Relaxed structures: SnS2 on Mo0.75W0.25Se2

In the stack, the two sheets are strained by up to about 3% to share a cell.

The stack (Mo12S26Se32Sn13W4), relaxed in r2SCAN+rVV10:
87
Lattice="13.2065 0 0 -6.6033 11.4372 0 0 0 23.7044" pbc="T T F"
Se 0.001 1.907 7
Se 3.301 1.907 7
Se 6.605 1.907 6.999
Se 9.904 1.907 7
Se -1.652 4.765 6.996
Se 1.651 4.764 6.999
Se 4.953 4.765 6.998
Se 8.253 4.765 7
Se -3.302 7.625 6.997
Se 0 7.625 6.996
Se 3.303 7.624 6.999
Se 6.602 7.625 7
Se -4.953 10.485 6.997
Se -1.651 10.484 6.997
Se 1.652 10.484 6.996
Se 4.953 10.483 7
Mo -1.651 2.865 8.664
W 1.651 2.859 8.663
Mo 4.954 2.865 8.664
W 8.255 2.86 8.664
Mo -3.299 5.717 8.66
Mo -0.006 5.714 8.659
Mo 3.306 5.714 8.663
Mo 6.598 5.717 8.665
Mo -4.954 8.586 8.661
W -1.651 8.579 8.655
Mo 1.651 8.581 8.658
W 4.952 8.577 8.663
Mo -6.599 11.435 8.664
Mo -3.305 11.436 8.661
Mo 0.008 11.435 8.659
Mo 3.298 11.434 8.663
Se 0 1.907 10.329
Se 3.304 1.907 10.327
Se 6.608 1.905 10.327
Se 9.904 1.906 10.328
Se -1.656 4.769 10.325
Se 1.647 4.763 10.325
Se 4.952 4.765 10.333
Se 8.253 4.768 10.328
Se -3.301 7.631 10.318
Se -0.004 7.623 10.313
Se 3.299 7.62 10.325
Se 6.602 7.627 10.328
Se -4.949 10.488 10.327
Se -1.645 10.484 10.316
Se 1.652 10.478 10.322
Se 4.953 10.481 10.329
S 11.485 0.757 13.768
S 1.832 1.634 13.769
S 5.386 2.518 13.771
S 8.945 3.394 13.769
S -0.699 4.274 13.773
S 2.855 5.157 13.771
S 6.407 6.033 13.769
S -3.244 6.908 13.778
S 0.314 7.798 13.782
S 3.867 8.681 13.772
S 7.418 9.55 13.771
S -2.236 10.431 13.778
S 1.322 11.321 13.775
Sn 0.31 0.171 15.238
Sn 3.865 1.051 15.238
Sn 7.421 1.93 15.238
Sn 10.977 2.808 15.237
Sn 1.325 3.689 15.238
Sn 4.88 4.569 15.237
Sn 8.436 5.446 15.238
Sn -1.215 6.327 15.24
Sn 2.343 7.208 15.239
Sn 5.898 8.088 15.237
Sn -3.754 8.968 15.24
Sn -0.197 9.848 15.242
Sn 3.359 10.729 15.239
S 5.896 0.463 16.703
S 9.454 1.343 16.704
S -0.2 2.222 16.703
S 3.356 3.103 16.702
S 6.914 3.982 16.703
S -2.737 4.86 16.703
S 0.818 5.743 16.703
S 4.375 6.623 16.702
S 7.931 7.5 16.703
S -1.722 8.382 16.703
S 1.835 9.262 16.703
S 5.39 10.142 16.703
S -4.264 11.022 16.703
